Relaxed structures from a DFT study of an O vacancy holding one H in amorphous Ga2O3

They can include metastable forms and reference structures, such as a clean host or a free molecule. Learned potentials proposed many of the starting structures, and made any amorphous part.

A periodic cell (Ga72HO107, charge -1), relaxed in r2SCAN:
180
Lattice="12.7443 0 0 0 12.7443 0 0 0 12.7443" pbc="T T T"
O 10.574 7.032 0.228
O 8.299 8.604 0.253
O 3.556 11.013 0.346
O 0.818 12.237 0.429
Ga 7.81 12.29 0.404
O 0.254 2.155 0.544
O 4.348 3.803 0.482
O 10.56 3.589 0.573
O 8.008 5.313 0.603
O 5.151 6.301 0.713
Ga 1.743 10.662 0.67
O 9.164 11.032 0.739
Ga 6.636 9.264 0.763
Ga 11.687 12.249 0.764
Ga 8.666 3.582 0.928
O 6.41 11.123 0.872
Ga 1.735 1.213 1.033
Ga 6.094 4.72 1.001
O 1.788 5.447 1.029
O 6.858 3.06 1.248
O 0.005 7.686 1.536
Ga 11.637 2.502 1.642
O 8.008 0.782 1.691
Ga 3.05 4.23 1.703
O 11.52 10.605 1.712
Ga 4.781 11.607 1.713
O 10.926 0.805 1.86
Ga 10.975 7.159 1.985
O 5.001 0.613 2.132
O 2.456 2.606 2.219
Ga 1.603 6.931 2.197
O 3.249 7.787 2.178
O 6.362 8.239 2.188
O 1.583 9.975 2.382
Ga 9.654 10.399 2.437
Ga 6.486 1.731 2.49
O 2.36 0.138 2.552
O 9.162 3.105 2.648
Ga 5.004 6.925 2.557
O 6.073 5.335 2.822
O 10.321 8.666 2.884
Ga 9.21 1.154 3.128
O 11.883 3.592 3.131
Ga 12.611 10.017 3.104
O 4.61 10.463 3.056
Ga 3.669 1.521 3.15
O 3.533 5.213 3.224
Ga 3.207 9.383 3.181
O 10.491 6.082 3.302
O 7.972 10.118 3.546
O 5.149 2.653 3.563
Ga 10.171 4.319 3.565
O 9.806 11.919 3.631
O 1.064 6.49 3.934
O 7.457 1.258 4.043
Ga 6.854 8.652 3.969
O 12.659 11.605 4.04
Ga 5.27 4.376 4.185
Ga 1.526 12.626 4.193
O 5.249 7.713 4.294
O 8.169 7.309 4.354
O 10.324 1.624 4.541
Ga 11.373 0.127 4.585
Ga 0.06 2.925 4.555
Ga 9.908 7.907 4.583
O 12.476 9.053 4.705
O 0.267 1.15 4.767
Ga 2.424 5.388 4.764
O 3.041 1.253 4.925
O 1.682 3.669 4.91
O 2.813 8.908 4.86
Ga 8.846 11.012 4.964
O 9.208 4.456 5.157
O 2.508 11.568 5.34
Ga 0.088 7.25 5.386
O 9.903 9.601 5.433
Ga 7.941 5.845 5.48
Ga 6.806 0.759 5.628
O 6.353 5.021 5.606
O 4.053 4.198 5.689
O 11.003 6.969 5.83
O 3.323 6.613 5.889
Ga 4.418 8.194 5.891
O 5.388 12.282 5.944
O 11.874 3.55 6.04
O 6.414 9.271 5.987
Ga 2.959 2.769 6.085
Ga 11.615 10.152 6.134
O 7.888 12.008 6.138
Ga 2.015 9.924 6.178
O 10.854 11.94 6.196
Ga 3.633 12.73 6.328
Ga 10.08 3.458 6.452
O 0.908 5.729 6.467
O 1.019 8.187 6.821
Ga 6.47 10.937 6.776
O 6.922 1.962 6.989
Ga 4.978 5.327 6.988
O 8.398 6.932 6.95
O 0.503 10.759 7.007
O 4.029 1.651 7.21
Ga 0.367 4.18 7.243
O 5.464 7.158 7.213
O 3.52 9.411 7.219
O 9.77 1.923 7.359
Ga 2.24 6.722 7.376
Ga 7.056 8.114 7.509
O 1.876 3.141 7.594
Ga 10.211 6.754 7.613
O 11.175 9.06 7.602
Ga 10.627 0.242 7.69
O 9.91 4.805 7.779
O 8.105 9.949 7.988
O 2.78 12.008 7.962
O 12.386 0.699 8.152
O 3.398 5.348 8.152
Ga 8.134 1.495 8.328
Ga 5.371 2.253 8.286
O 5.704 4.094 8.3
Ga 0.912 12.021 8.299
Ga 12.686 8.286 8.369
O 5.646 10.835 8.437
O 11.936 6.591 8.584
Ga 3.797 10.56 8.66
O 9.154 0.024 8.83
Ga 9.812 9.667 8.786
O 12.466 3.892 8.924
O 2.068 7.323 9.129
O 6.405 0.991 9.238
O 9.623 7.805 9.167
O 10.964 11.126 9.302
Ga 2.549 3.229 9.366
Ga 9.142 4.346 9.379
Ga 12.491 2.062 9.456
O 7.744 5.544 9.5
O 6.833 8.275 9.456
Ga 7.051 10.12 9.625
O 8.274 2.766 9.677
O 0.472 9.371 9.705
Ga 3.322 6.107 9.838
O 4.148 2.491 9.943
O 1.492 1.813 9.968
Ga 6.135 4.789 9.95
Ga 12.042 5.484 10.072
Ga 8.191 7.212 10.215
O 3.423 9.578 10.219
O 0.967 11.909 10.188
Ga 5.588 0.024 10.525
O 5.064 6.22 10.465
O 8.802 10.379 10.545
O 3.849 12.144 10.461
Ga 9.707 12.24 10.534
O 11.116 1.931 10.609
O 2.471 4.647 10.619
O 10.354 4.832 10.659
Ga 1.872 8.53 10.66
Ga 12.242 10.727 10.675
Ga 2.292 0.379 10.851
O 6.143 11.052 10.974
O 0.284 6.902 11.237
Ga 7.438 2.15 11.324
O 6.21 3.655 11.366
O 8.304 0.306 11.519
O 0.009 4.414 11.49
Ga 4.427 10.422 11.54
O 2.845 7.119 11.6
O 11.193 9.333 11.637
Ga 11.24 3.402 11.66
O 11.149 11.969 11.744
Ga 4.513 2.54 11.864
O 5.862 1.18 11.95
Ga 1.431 5.512 11.952
Ga 4.649 7.197 12.014
H 8.666 2.741 12.199
O 5.298 8.882 12.25
O 1.085 9.394 12.228
Ga 9.492 9.742 12.168
O 2.948 1.326 12.322
Ga 8.771 6.755 12.459
Ga 12.276 8.085 12.452

A periodic cell (Ga72HO107, charge -1), relaxed in HSE06:
180
Lattice="12.7443 0 0 0 12.7443 0 0 0 12.7443" pbc="T T T"
O 10.558 7.041 0.235
O 8.276 8.594 0.225
O 3.553 11.013 0.339
O 0.817 12.227 0.437
Ga 7.821 12.28 0.414
O 4.354 3.809 0.471
O 0.249 2.144 0.573
O 10.553 3.578 0.57
O 7.998 5.3 0.587
O 5.151 6.303 0.711
Ga 6.626 9.261 0.749
Ga 1.742 10.653 0.663
O 9.157 11.007 0.747
Ga 11.689 12.246 0.763
Ga 8.656 3.571 0.925
O 6.407 11.119 0.857
Ga 1.734 1.215 1.041
Ga 6.095 4.724 1.012
O 1.802 5.448 1.014
O 6.855 3.064 1.267
O 0.001 7.659 1.522
Ga 11.619 2.494 1.647
O 7.999 0.768 1.703
Ga 3.059 4.232 1.694
O 11.522 10.614 1.732
Ga 4.784 11.61 1.7
O 10.914 0.797 1.849
Ga 10.973 7.158 1.985
O 5 0.608 2.149
O 2.474 2.61 2.21
Ga 1.597 6.919 2.193
O 3.24 7.777 2.191
O 6.36 8.246 2.182
O 1.58 9.967 2.373
Ga 9.665 10.396 2.443
Ga 6.483 1.727 2.497
Ga 5.004 6.938 2.549
O 2.35 0.158 2.566
O 9.17 3.1 2.64
O 6.053 5.346 2.824
O 10.319 8.66 2.885
O 4.595 10.465 3.033
Ga 9.207 1.149 3.128
O 11.876 3.578 3.14
Ga 12.623 10.04 3.114
Ga 3.67 1.527 3.155
O 3.52 5.202 3.223
Ga 3.202 9.382 3.173
O 10.485 6.071 3.288
O 7.981 10.106 3.547
O 5.148 2.659 3.561
Ga 10.17 4.314 3.562
O 9.806 11.909 3.637
O 1.056 6.494 3.933
O 7.455 1.262 4.049
Ga 6.863 8.646 3.961
O 12.671 11.622 4.044
Ga 5.267 4.378 4.185
Ga 1.529 12.646 4.206
O 5.248 7.736 4.281
O 8.174 7.309 4.361
O 10.327 1.611 4.528
Ga 11.375 0.125 4.586
Ga 0.059 2.93 4.564
Ga 9.908 7.919 4.585
O 12.473 9.068 4.705
O 0.266 1.159 4.772
Ga 2.417 5.394 4.755
O 3.049 1.272 4.934
O 1.674 3.681 4.938
O 2.816 8.938 4.859
Ga 8.843 11.003 4.96
O 9.221 4.456 5.161
Ga 0.09 7.263 5.388
O 9.908 9.607 5.437
O 2.505 11.593 5.356
Ga 7.949 5.841 5.48
Ga 6.814 0.753 5.631
O 6.364 5.013 5.6
O 4.06 4.21 5.69
O 11.005 6.983 5.825
O 3.3 6.629 5.862
Ga 4.409 8.188 5.875
O 5.389 12.288 5.948
O 6.431 9.273 5.986
Ga 2.973 2.783 6.095
O 11.883 3.548 6.054
Ga 11.62 10.155 6.141
O 7.882 11.995 6.127
Ga 2.024 9.941 6.182
O 10.871 11.946 6.202
Ga 3.64 12.742 6.334
Ga 10.092 3.478 6.466
O 0.9 5.744 6.478
O 1.016 8.196 6.819
Ga 6.464 10.935 6.768
O 8.4 6.93 6.946
O 6.919 1.931 7.011
Ga 4.994 5.326 6.987
O 0.51 10.76 7.016
O 4.034 1.654 7.22
Ga 0.387 4.185 7.241
O 5.471 7.157 7.176
O 3.524 9.405 7.213
O 9.768 1.931 7.346
Ga 2.244 6.737 7.365
Ga 7.056 8.115 7.49
O 1.903 3.167 7.61
Ga 10.215 6.76 7.61
O 11.181 9.064 7.604
Ga 10.633 0.263 7.679
O 9.908 4.815 7.788
O 8.108 9.957 7.995
O 2.785 11.999 7.964
O 3.421 5.399 8.133
O 12.386 0.695 8.165
Ga 8.147 1.501 8.337
Ga 5.374 2.248 8.301
O 5.696 4.089 8.304
Ga 0.917 12.02 8.306
Ga 12.689 8.286 8.369
O 5.646 10.835 8.428
O 11.929 6.599 8.591
Ga 3.803 10.552 8.649
O 9.178 0.043 8.835
Ga 9.808 9.662 8.778
O 12.476 3.891 8.916
O 2.059 7.33 9.122
O 9.619 7.807 9.155
O 6.417 1.016 9.282
O 10.946 11.106 9.318
Ga 2.544 3.215 9.386
Ga 9.145 4.354 9.388
O 6.835 8.271 9.43
Ga 12.493 2.066 9.459
O 7.74 5.535 9.506
Ga 7.048 10.113 9.616
O 8.296 2.767 9.682
O 0.457 9.361 9.718
Ga 3.319 6.116 9.825
O 1.491 1.798 9.963
O 4.145 2.492 9.954
Ga 6.131 4.783 9.953
Ga 12.048 5.479 10.064
Ga 8.187 7.211 10.198
O 3.415 9.587 10.21
O 0.963 11.902 10.19
Ga 5.583 0.019 10.537
O 5.058 6.209 10.466
O 3.847 12.15 10.47
Ga 9.695 12.215 10.535
O 11.134 1.946 10.617
O 2.462 4.658 10.594
O 8.791 10.37 10.553
O 10.365 4.834 10.655
Ga 1.871 8.534 10.655
Ga 12.228 10.723 10.675
Ga 2.288 0.371 10.858
O 6.127 11.04 10.956
O 0.278 6.89 11.239
Ga 7.428 2.132 11.307
O 6.212 3.634 11.35
O 8.299 0.287 11.524
O 0.016 4.41 11.481
Ga 4.419 10.418 11.534
O 2.846 7.117 11.581
Ga 11.244 3.412 11.664
O 11.196 9.338 11.663
O 11.142 11.966 11.745
Ga 4.519 2.532 11.87
Ga 1.432 5.512 11.942
O 5.856 1.172 11.96
Ga 4.644 7.189 12.009
H 8.66 2.703 12.207
O 5.283 8.876 12.246
O 1.097 9.375 12.232
Ga 9.486 9.728 12.168
O 2.936 1.327 12.323
Ga 12.277 8.076 12.448
Ga 8.766 6.748 12.455

A periodic cell (Ga72HO107, charge +1), relaxed in r2SCAN:
180
Lattice="12.7443 0 0 0 12.7443 0 0 0 12.7443" pbc="T T T"
O 3.372 11.179 0.219
Ga 7.7 11.914 0.181
O 4.213 3.794 0.522
O 0.795 12.322 0.546
O 10.617 3.697 0.571
O 0.522 2.323 0.721
Ga 8.024 7.074 0.715
O 9.78 7.715 0.654
O 8.839 10.48 0.655
Ga 1.639 10.696 0.665
Ga 11.673 12.275 0.745
H 8.542 1.14 0.812
Ga 8.653 3.547 0.813
O 7.798 5.286 0.785
O 5.165 6.36 0.836
O 6.108 11.285 0.803
O 1.615 5.303 0.933
Ga 5.955 4.59 0.978
Ga 1.856 1.167 1.119
Ga 5.881 9.49 1.203
O 12.628 7.524 1.337
O 6.787 2.973 1.39
O 8.156 0.55 1.488
Ga 11.742 2.599 1.582
O 11.44 10.639 1.648
O 10.919 0.916 1.712
Ga 2.837 4.11 1.683
Ga 4.395 11.841 1.66
O 7.041 8.241 1.842
Ga 10.909 7.262 2
O 3.065 7.7 2.044
Ga 1.456 6.758 2.133
O 5.095 0.651 2.244
O 1.446 9.922 2.335
O 2.596 2.48 2.405
Ga 9.634 10.351 2.363
O 4.603 10.159 2.475
Ga 6.633 1.642 2.572
O 9.177 2.997 2.568
O 2.646 12.709 2.566
Ga 4.59 6.564 2.66
O 5.761 5.092 2.908
Ga 3.075 9.275 3.003
Ga 9.442 1.097 3.105
O 11.939 3.593 3.148
O 3.134 5.332 3.074
O 10.341 5.991 3.064
O 10.604 8.78 3.103
Ga 12.473 10.078 3.144
Ga 3.872 1.539 3.345
Ga 10.186 4.255 3.481
O 8.049 10.077 3.545
O 9.874 11.894 3.566
Ga 7.014 8.536 3.811
O 12.734 11.766 3.837
O 7.689 0.995 3.932
O 0.899 6.576 3.904
O 5.297 7.807 3.901
O 5.478 2.368 4.037
Ga 1.631 12.654 4.201
O 8.277 7.274 4.339
Ga 5.584 4.149 4.447
O 10.5 1.627 4.527
Ga 0.075 2.925 4.604
Ga 11.536 0.154 4.701
Ga 9.931 8.048 4.719
Ga 2.276 5.477 4.775
O 3.011 9.116 4.764
O 12.598 9.259 4.843
O 0.413 1.171 4.898
Ga 8.894 11.09 4.94
O 3.059 1.3 4.991
O 1.716 3.706 4.962
O 9.332 4.417 5.135
Ga 0.075 7.351 5.402
O 2.535 11.614 5.403
Ga 6.84 0.881 5.55
Ga 8.159 5.826 5.551
O 9.897 9.689 5.575
O 4.192 4.264 5.717
O 6.61 4.94 5.748
O 3.334 6.739 5.654
Ga 4.532 8.25 5.657
O 11.023 6.99 5.8
O 6.367 9.347 5.8
O 5.38 12.4 5.824
Ga 3.02 2.876 6.132
O 11.939 3.631 6.074
Ga 2.002 9.94 6.129
O 7.882 12.056 6.093
O 10.926 11.98 6.241
Ga 11.632 10.178 6.309
Ga 3.656 0.061 6.397
O 1.034 5.826 6.446
Ga 10.161 3.509 6.535
Ga 6.417 11.027 6.608
O 1.052 8.254 6.792
O 6.999 2.064 6.93
O 8.497 7.061 6.923
O 5.619 7.197 6.878
Ga 5.136 5.385 7.026
O 0.541 10.792 7.086
O 3.486 9.277 7.186
O 4.041 1.732 7.266
Ga 0.453 4.291 7.251
Ga 2.426 6.953 7.275
Ga 7.102 8.256 7.345
O 9.809 1.958 7.409
O 2.017 3.359 7.665
Ga 10.245 6.834 7.676
O 11.209 8.943 7.689
Ga 10.671 0.277 7.764
O 9.752 4.878 7.788
O 8.17 9.917 7.917
O 2.857 12.013 7.996
O 3.598 5.722 8.098
O 12.438 0.707 8.216
Ga 5.457 2.311 8.262
O 5.674 10.839 8.292
Ga 8.15 1.511 8.364
O 5.746 4.17 8.405
Ga 0.062 8.184 8.43
Ga 0.977 12.047 8.363
O 11.944 6.528 8.533
Ga 3.86 10.498 8.528
O 12.381 3.85 8.822
Ga 9.827 9.622 8.843
O 9.177 0.033 8.856
O 6.399 0.893 9.032
O 1.943 7.381 9.087
O 6.673 8.341 9.243
O 9.588 7.759 9.304
O 10.986 11.11 9.279
Ga 2.607 3.183 9.429
Ga 9.014 4.405 9.405
Ga 12.515 2.088 9.515
Ga 7.071 10.161 9.512
O 8.152 2.815 9.735
O 0.477 9.37 9.734
Ga 3.263 6.204 9.846
O 7.678 5.6 9.857
O 1.544 1.781 9.98
O 4.245 2.569 10
Ga 11.981 5.382 10.002
Ga 6.02 4.824 10.123
Ga 7.97 7.364 10.107
O 3.511 9.652 10.147
O 1.04 11.882 10.252
Ga 5.732 0.105 10.499
O 2.429 4.696 10.528
O 8.835 10.257 10.5
Ga 9.707 12.117 10.542
O 3.973 12.239 10.506
O 11.102 1.87 10.62
O 10.298 4.833 10.629
O 4.991 6.3 10.58
Ga 1.992 8.668 10.583
Ga 12.23 10.714 10.666
Ga 2.364 0.362 10.896
O 6.219 11.069 10.913
O 12.721 4.164 11.324
O 0.109 6.708 11.251
Ga 4.438 10.567 11.496
O 8.361 0.17 11.551
Ga 7.627 2.377 11.61
Ga 11.068 3.384 11.601
O 6.148 3.821 11.63
O 2.751 7.188 11.555
O 11.19 9.219 11.582
O 11.176 11.914 11.748
O 7.893 8.008 11.825
O 5.999 1.279 11.892
Ga 4.563 2.529 11.911
Ga 1.269 5.335 11.878
Ga 4.509 7.23 12.143
Ga 9.4 9.215 12.095
O 1.12 9.425 12.184
Ga 12.459 8.149 12.321
O 3.026 1.307 12.383
O 5.005 8.975 12.412

A periodic cell (Ga72HO107, charge +1), relaxed in HSE06:
180
Lattice="12.7443 0 0 0 12.7443 0 0 0 12.7443" pbc="T T T"
O 3.382 11.182 0.222
Ga 7.721 11.905 0.211
O 4.221 3.79 0.52
O 10.608 3.673 0.571
O 9.782 7.703 0.649
O 0.791 12.304 0.55
O 0.475 2.285 0.725
Ga 8.035 7.061 0.695
O 8.851 10.466 0.666
Ga 1.65 10.694 0.664
Ga 11.672 12.265 0.746
H 8.508 1.147 0.821
Ga 8.65 3.541 0.817
O 7.79 5.281 0.775
O 5.141 6.353 0.83
O 6.121 11.268 0.8
O 1.636 5.319 0.924
Ga 5.954 4.592 0.99
Ga 1.837 1.169 1.109
Ga 5.874 9.477 1.188
O 12.619 7.515 1.337
O 6.785 2.98 1.403
O 8.14 0.552 1.498
Ga 11.71 2.572 1.599
O 10.904 0.888 1.724
Ga 2.848 4.121 1.675
O 11.446 10.635 1.668
Ga 4.418 11.832 1.651
O 7.037 8.223 1.813
Ga 10.901 7.252 2.001
Ga 1.445 6.758 2.134
O 3.05 7.699 2.072
O 5.082 0.639 2.257
O 1.458 9.932 2.34
O 2.582 2.491 2.379
Ga 9.642 10.332 2.369
O 4.601 10.149 2.455
Ga 6.6 1.657 2.587
O 9.18 2.985 2.566
O 2.623 12.732 2.572
Ga 4.579 6.568 2.653
O 5.764 5.116 2.905
O 10.336 5.964 3.037
Ga 3.079 9.278 3.013
Ga 9.418 1.078 3.108
O 3.141 5.327 3.076
O 10.58 8.76 3.1
Ga 12.491 10.094 3.149
O 11.922 3.567 3.161
Ga 3.841 1.542 3.328
Ga 10.178 4.241 3.486
O 8.041 10.039 3.541
O 9.841 11.873 3.562
Ga 7.027 8.491 3.767
O 7.659 1.012 3.941
O 0.897 6.576 3.905
O 5.303 7.81 3.887
O 12.729 11.768 3.861
O 5.429 2.405 3.989
Ga 1.623 12.665 4.203
O 8.284 7.261 4.349
Ga 5.574 4.165 4.434
O 10.469 1.6 4.529
Ga 0.087 2.939 4.61
Ga 11.531 0.16 4.711
Ga 9.93 8.053 4.727
Ga 2.279 5.489 4.772
O 3.049 9.162 4.774
O 12.578 9.254 4.831
O 0.402 1.184 4.879
Ga 8.872 11.057 4.926
O 3.057 1.317 4.993
O 1.719 3.723 4.971
O 9.349 4.418 5.149
Ga 0.077 7.356 5.401
O 2.524 11.639 5.414
Ga 6.863 0.85 5.575
Ga 8.162 5.814 5.556
O 3.318 6.771 5.636
O 9.9 9.692 5.575
O 4.192 4.287 5.711
O 6.618 4.921 5.739
Ga 4.55 8.253 5.651
O 11.026 6.997 5.801
O 6.35 9.339 5.826
O 5.382 12.401 5.841
Ga 3.034 2.889 6.129
O 11.952 3.623 6.088
Ga 2.026 9.957 6.145
O 7.871 12.02 6.083
Ga 11.64 10.182 6.303
O 10.944 11.984 6.252
Ga 3.658 0.076 6.394
O 1.037 5.838 6.448
Ga 10.175 3.515 6.551
Ga 6.398 11.015 6.615
O 1.05 8.265 6.784
O 7.007 2.036 6.947
O 8.5 7.051 6.922
O 5.63 7.18 6.856
Ga 5.146 5.378 7.023
O 0.551 10.787 7.091
Ga 0.473 4.298 7.249
O 3.486 9.28 7.2
O 4.054 1.742 7.257
Ga 2.43 6.973 7.263
Ga 7.103 8.248 7.338
O 9.814 1.964 7.416
O 2.036 3.37 7.662
Ga 10.251 6.828 7.675
O 11.213 8.957 7.683
Ga 10.673 0.286 7.765
O 9.766 4.878 7.804
O 8.164 9.909 7.924
O 2.859 12.017 7.993
O 3.608 5.748 8.077
O 12.438 0.706 8.22
Ga 5.458 2.304 8.274
O 5.669 10.838 8.3
Ga 8.159 1.519 8.386
O 5.74 4.166 8.407
Ga 0.061 8.2 8.422
Ga 0.98 12.052 8.36
O 11.946 6.545 8.54
Ga 3.857 10.504 8.535
O 12.418 3.866 8.829
Ga 9.821 9.619 8.833
O 9.192 0.047 8.869
O 6.406 0.907 9.06
O 1.955 7.394 9.078
O 6.68 8.328 9.232
O 9.591 7.761 9.29
O 10.969 11.098 9.289
Ga 2.606 3.19 9.428
Ga 9.035 4.407 9.425
Ga 12.523 2.096 9.505
Ga 7.063 10.146 9.512
O 8.165 2.824 9.745
O 0.466 9.363 9.748
Ga 3.272 6.21 9.822
O 7.691 5.597 9.86
O 1.549 1.783 9.963
O 4.237 2.569 9.999
Ga 11.999 5.398 10.004
Ga 6.031 4.828 10.116
Ga 7.981 7.362 10.094
O 3.492 9.663 10.149
O 1.035 11.886 10.244
Ga 5.735 0.097 10.511
O 2.439 4.71 10.509
O 8.826 10.241 10.501
Ga 9.691 12.093 10.548
O 3.971 12.244 10.511
O 11.131 1.903 10.625
O 10.325 4.838 10.633
O 4.993 6.297 10.568
Ga 1.985 8.661 10.582
Ga 12.22 10.72 10.66
Ga 2.364 0.368 10.883
O 6.198 11.055 10.901
O 0.125 6.736 11.245
O 0.002 4.208 11.337
O 2.755 7.176 11.543
Ga 4.429 10.564 11.492
O 8.35 0.137 11.561
Ga 7.606 2.391 11.614
Ga 11.115 3.404 11.615
O 6.141 3.818 11.614
O 11.195 9.229 11.602
O 11.171 11.914 11.748
O 7.912 7.995 11.811
O 5.989 1.283 11.891
Ga 4.558 2.53 11.905
Ga 1.302 5.381 11.865
Ga 4.511 7.22 12.128
Ga 9.403 9.209 12.095
O 1.14 9.411 12.197
Ga 12.464 8.159 12.328
O 3.005 1.314 12.373
O 4.995 8.966 12.403

A periodic cell (Ga72HO107, charge +1), relaxed in r2SCAN:
180
Lattice="12.7443 0 0 0 12.7443 0 0 0 12.7443" pbc="T T T"
O 3.397 11.165 0.216
O 4.189 3.813 0.513
Ga 7.781 11.976 0.478
O 0.838 12.341 0.529
O 10.59 3.647 0.567
Ga 8.028 7.066 0.739
O 9.783 7.709 0.676
O 8.879 10.47 0.712
Ga 1.661 10.701 0.656
Ga 11.721 12.249 0.75
O 0.622 2.392 0.788
O 7.779 5.284 0.818
O 5.156 6.373 0.846
O 6.118 11.287 0.761
Ga 8.623 3.509 0.863
O 1.593 5.284 0.928
Ga 5.93 4.602 1.019
Ga 1.903 1.163 1.156
Ga 5.901 9.491 1.18
O 12.647 7.516 1.339
O 6.754 2.973 1.389
O 8.164 0.598 1.595
Ga 11.782 2.604 1.564
O 11.487 10.614 1.647
O 10.988 0.91 1.678
Ga 2.804 4.083 1.683
Ga 4.405 11.834 1.668
O 7.046 8.249 1.851
Ga 10.929 7.259 2.01
O 3.068 7.703 2.03
Ga 1.474 6.732 2.145
O 5.14 0.621 2.269
O 1.477 9.921 2.32
O 2.678 2.459 2.44
Ga 9.683 10.327 2.405
Ga 6.74 1.551 2.519
O 4.632 10.149 2.471
O 9.164 3.024 2.588
O 2.677 12.687 2.566
Ga 4.565 6.564 2.67
O 5.697 5.068 2.925
Ga 9.441 1.085 3.019
Ga 3.099 9.272 2.997
O 11.952 3.615 3.129
O 3.068 5.351 3.054
O 10.345 5.998 3.072
O 10.627 8.769 3.122
Ga 12.519 10.079 3.146
Ga 3.952 1.525 3.378
Ga 10.193 4.26 3.478
O 8.059 10.088 3.56
O 9.925 11.871 3.581
Ga 7.001 8.557 3.82
O 0.026 11.777 3.806
O 0.885 6.58 3.911
O 5.289 7.8 3.909
O 7.747 1.047 3.997
O 5.536 2.32 4.095
Ga 1.654 12.667 4.207
O 8.264 7.284 4.331
O 10.545 1.628 4.435
Ga 5.594 4.106 4.461
Ga 0.031 2.892 4.596
Ga 11.534 0.134 4.654
Ga 9.915 8.055 4.725
Ga 2.247 5.457 4.779
O 2.995 9.091 4.753
O 0.416 1.155 4.928
O 12.62 9.277 4.851
O 3.061 1.285 4.99
O 1.68 3.688 4.971
Ga 8.896 11.119 4.954
O 9.315 4.431 5.125
Ga 0.063 7.354 5.397
O 2.538 11.6 5.404
Ga 6.809 0.931 5.534
Ga 8.142 5.838 5.541
O 9.897 9.699 5.58
O 4.175 4.241 5.705
O 6.588 4.962 5.742
O 3.334 6.707 5.662
Ga 4.513 8.242 5.66
O 11.014 6.989 5.793
O 6.366 9.347 5.792
O 5.364 12.417 5.803
Ga 2.994 2.862 6.129
O 11.908 3.618 6.067
Ga 1.982 9.929 6.113
O 7.867 12.07 6.105
O 10.923 11.994 6.229
Ga 11.624 10.183 6.313
Ga 3.647 0.055 6.407
Ga 10.131 3.523 6.524
O 1.015 5.809 6.45
Ga 6.394 11.044 6.567
O 1.05 8.238 6.786
O 6.984 2.084 6.944
O 8.487 7.076 6.914
O 5.598 7.209 6.896
Ga 5.096 5.396 7.003
O 0.531 10.787 7.089
Ga 0.429 4.266 7.242
O 3.473 9.273 7.171
O 4.027 1.731 7.272
Ga 2.409 6.925 7.274
Ga 7.091 8.267 7.348
O 9.776 1.963 7.383
Ga 10.667 0.319 7.725
O 1.99 3.336 7.668
Ga 10.242 6.84 7.661
O 11.21 8.916 7.677
O 9.735 4.893 7.771
O 8.194 9.916 7.928
O 2.85 12.011 8.001
O 3.57 5.697 8.112
O 12.422 0.704 8.243
Ga 5.459 2.32 8.243
O 5.668 10.832 8.253
Ga 8.139 1.511 8.372
O 5.723 4.185 8.382
Ga 0.064 8.161 8.424
Ga 0.966 12.04 8.368
O 11.934 6.513 8.529
Ga 3.858 10.491 8.505
O 12.348 3.831 8.815
Ga 9.839 9.583 8.844
O 9.214 0.052 8.889
O 6.397 0.89 9.021
O 1.931 7.376 9.082
O 6.672 8.366 9.249
O 9.586 7.74 9.309
O 11.03 11.042 9.287
Ga 2.591 3.174 9.425
Ga 8.973 4.441 9.374
Ga 12.493 2.085 9.549
Ga 7.073 10.19 9.487
O 8.108 2.857 9.706
O 0.495 9.352 9.714
O 7.644 5.634 9.841
Ga 3.216 6.201 9.862
O 1.523 1.786 10.013
O 4.231 2.574 10
Ga 11.954 5.364 9.991
Ga 5.971 4.888 10.071
Ga 7.963 7.391 10.121
O 3.525 9.671 10.137
O 1.054 11.869 10.252
Ga 5.704 0.144 10.496
O 2.391 4.685 10.538
O 8.849 10.258 10.515
Ga 9.813 11.998 10.482
O 3.965 12.259 10.521
O 11.054 1.848 10.63
O 10.258 4.841 10.61
O 4.949 6.339 10.564
Ga 2.012 8.685 10.57
Ga 12.29 10.659 10.703
Ga 2.35 0.36 10.916
O 6.233 11.118 10.867
O 12.663 4.11 11.312
O 0.087 6.661 11.262
Ga 4.473 10.582 11.482
Ga 7.508 2.624 11.605
Ga 10.98 3.383 11.581
O 6.082 3.913 11.604
O 2.735 7.224 11.562
O 11.187 9.178 11.58
O 8.563 0.074 11.69
O 11.235 11.878 11.747
O 7.902 8.012 11.845
O 6.034 1.345 11.851
Ga 4.528 2.543 11.912
Ga 1.208 5.261 11.891
H 9.027 0.824 12.107
Ga 9.406 9.212 12.125
O 1.074 9.475 12.149
Ga 4.49 7.242 12.153
Ga 12.466 8.121 12.322
O 3.046 1.305 12.395
O 5.031 8.981 12.387
